Relaxed surfaces of ZnO (P63mc)

Miller indices refer to the conventional cell with roughly a = 3.2 Å, c = 5.2 Å. A slab's termination, or an adsorbate's site, needn't be the most stable one. Unless it was free, the lattice is the bulk crystal's, which may come from another functional.

A (10-10) slab with H2O added as an adsorbate (H2O13Zn12), relaxed in r2SCAN with the first 12 atoms held:
27
Lattice="3.2349 5.2122 0 -3.2349 5.2122 0 0 0 20.4769" pbc="T T F"
O -1.617 7.181 5.725
O 1.617 7.181 5.725
Zn -1.617 5.373 6.088
Zn 1.617 5.373 6.088
Zn 0 2.592 6.515
Zn 0 7.804 6.515
O 0 4.553 6.694
O 0 9.765 6.694
O 0 1.939 8.481
O 0 7.151 8.481
Zn 0 5.188 8.632
Zn 0 10.4 8.632
Zn -1.628 7.774 9.378
Zn 1.629 7.772 9.378
O -1.621 4.536 9.496
O 1.62 4.537 9.497
O 1.622 7.15 11.295
O -1.61 7.158 11.298
Zn -1.566 5.181 11.411
Zn 1.557 5.174 11.418
Zn 0.01 7.973 11.874
Zn -0.001 2.643 12.209
O -0.007 4.52 12.28
O -0.002 9.805 12.272
H -0.013 0.441 13.34
O -0.049 1.362 13.817
H 0.695 1.397 14.425
